Relaxed structures: Cmcm CaAg(111) on Fm-3m TiC(100)

2 cells of CaAg(111) on 8 of TiC(100), with [1-10] along [011]; the film is strained by +3.5% and +0.6% in the plane and −1.3% along its normal. The learned potential PET-MAD placed the film on the substrate, for up to three pairs of terminations. DFT then relaxed up to 6 Å on each side of the interface, with the rest of the substrate held and the rest of the film rigid, and the same atoms of each slab alone.

The interface (16 Ag, 48 C, 16 Ca and 48 Ti atoms), relaxed in r2SCAN+rVV10:
128
Lattice="-6.1178 0 0 -3.0589 -12.2356 0 0 0 35.84" pbc="T T F"
C -6.119 -9.177 6.845
C -3.06 -9.177 6.845
C -6.119 -6.118 6.845
C -3.06 -6.118 6.845
C -6.119 -3.059 6.845
C -3.06 -3.059 6.845
C -3.06 0 6.845
C -0.001 0 6.845
Ti -7.649 -10.706 6.946
Ti -4.59 -10.706 6.946
Ti -7.649 -7.647 6.946
Ti -4.59 -7.647 6.946
Ti -4.59 -4.588 6.946
Ti -1.531 -4.588 6.946
Ti -4.59 -1.529 6.946
Ti -1.531 -1.529 6.946
Ti -6.119 -12.234 9.035
Ti -3.06 -12.234 9.035
C -7.649 -10.707 9.018
C -4.59 -10.707 9.018
Ti -6.119 -9.175 9.035
Ti -3.06 -9.175 9.035
C -7.649 -7.648 9.018
C -4.59 -7.648 9.018
Ti -6.119 -6.116 9.035
Ti -3.06 -6.116 9.035
C -4.59 -4.589 9.018
C -1.531 -4.589 9.018
Ti -6.119 -3.057 9.035
Ti -3.06 -3.057 9.035
C -4.59 -1.53 9.018
C -1.531 -1.53 9.018
Ti -7.648 -10.704 11.179
Ti -4.589 -10.704 11.179
C -6.118 -9.178 11.171
C -3.059 -9.178 11.171
Ti -7.648 -7.645 11.179
Ti -4.589 -7.645 11.179
C -6.118 -6.119 11.171
C -3.059 -6.119 11.171
Ti -4.589 -4.586 11.179
Ti -1.531 -4.586 11.179
C -6.118 -3.06 11.171
C -3.059 -3.06 11.171
Ti -4.589 -1.527 11.179
Ti -1.531 -1.527 11.179
C -3.059 -0.001 11.171
C 0 -0.001 11.171
C -7.648 -10.707 13.349
C -4.588 -10.705 13.346
Ti -6.118 -9.177 13.327
Ti -3.062 -9.178 13.328
C -7.649 -7.646 13.347
C -4.592 -7.649 13.347
Ti -6.124 -6.12 13.327
Ti -3.06 -6.119 13.327
C -1.532 -4.589 13.342
Ti -6.121 -3.059 13.326
Ti -3.06 -3.059 13.324
C -4.589 -1.529 13.345
Ti -6.117 0.001 13.327
Ti -3.06 0.001 13.329
C -4.591 -4.588 13.352
C -1.53 -1.53 13.35
Ti -7.645 -10.704 15.465
Ti -4.587 -10.706 15.466
C -6.122 -9.18 15.52
C -3.06 -9.177 15.519
Ti -7.655 -7.654 15.467
Ti -4.595 -7.649 15.463
C -6.121 -6.116 15.515
C -3.073 -6.121 15.51
Ti -4.599 -4.59 15.453
Ti -1.532 -4.587 15.466
C -6.118 -3.061 15.525
C -3.064 -3.061 15.512
Ti -4.59 -1.534 15.465
Ti -1.525 -1.529 15.461
C -6.115 -0.004 15.515
C -3.055 0.001 15.513
Ti -3.078 -6.126 17.548
Ti -3.065 -3.059 17.541
Ti -6.111 -12.234 17.559
Ti -6.115 -9.18 17.574
Ti -3.067 -9.177 17.579
Ti -6.143 -6.116 17.561
Ti -6.121 -3.064 17.595
Ti -6.096 -0.009 17.557
C -7.649 -10.719 17.714
C -4.577 -10.704 17.722
C -4.608 -7.654 17.741
C -7.647 -7.636 17.681
C -1.548 -4.594 17.689
C -4.577 -1.53 17.718
C -1.537 -1.527 17.719
C -4.589 -4.592 17.775
Ag -7.918 -7.763 19.924
Ag -7.397 -10.579 20.002
Ag -1.209 -1.641 19.971
Ca -1.912 -4.676 20.115
Ag -4.997 -4.469 20.099
Ca -4.317 -10.864 20.167
Ca -4.247 -1.509 20.237
Ca -4.855 -7.493 20.262
Ag -6.738 -6.218 22.333
Ag -8.513 -12.157 22.38
Ca -8.152 -9.049 22.648
Ca -6.653 -2.9 22.716
Ca -3.761 -5.495 23.205
Ca -5.437 -11.751 23.27
Ag -3.705 -2.286 23.338
Ag -5.159 -8.445 23.352
Ag -6.798 -9.836 25.303
Ag -5.269 -3.718 25.303
Ca -6.74 -6.611 25.518
Ca -5.21 -0.493 25.518
Ca -3.738 -9.135 26.114
Ca -2.208 -3.017 26.114
Ag -5.233 -12.013 26.329
Ag -3.704 -5.895 26.329
Ag -5.324 -7.339 28.227
Ag -3.794 -1.222 28.227
Ca -6.816 -10.212 28.39
Ca -5.286 -4.095 28.39
Ca -2.252 -6.609 28.925
Ca -0.722 -0.491 28.925
Ag -3.727 -9.521 29.069
Ag -2.197 -3.404 29.069

The strained slab of Cmcm CaAg(111) alone (16 Ag and 16 Ca atoms), relaxed in r2SCAN+rVV10:
32
Lattice="-6.1178 0 0 -3.0589 -12.2356 0 0 0 22.4" pbc="T T F"
Ag -8.26 -8.772 6.503
Ag -6.731 -2.654 6.503
Ca -3.615 -11.674 6.617
Ca -2.086 -5.555 6.616
Ca -5.176 -8.085 7.188
Ca -3.647 -1.967 7.189
Ag -6.675 -10.941 7.36
Ag -5.147 -4.824 7.359
Ag -6.75 -6.262 9.227
Ag -5.219 -0.142 9.229
Ca -8.265 -9.135 9.447
Ca -6.735 -3.017 9.447
Ca -5.252 -11.66 10.057
Ca -3.723 -5.542 10.056
Ag -5.236 -8.439 10.263
Ag -3.706 -2.321 10.264
Ag -6.84 -9.871 12.134
Ag -5.31 -3.753 12.134
Ca -6.782 -6.647 12.348
Ca -5.252 -0.529 12.348
Ca -3.78 -9.171 12.944
Ca -2.25 -3.053 12.944
Ag -5.275 -12.049 13.16
Ag -3.745 -5.931 13.16
Ag -5.365 -7.375 15.057
Ag -3.836 -1.257 15.057
Ca -6.858 -10.248 15.22
Ca -5.328 -4.13 15.22
Ca -2.293 -6.645 15.756
Ca -0.764 -0.527 15.756
Ag -3.769 -9.557 15.899
Ag -2.239 -3.439 15.899
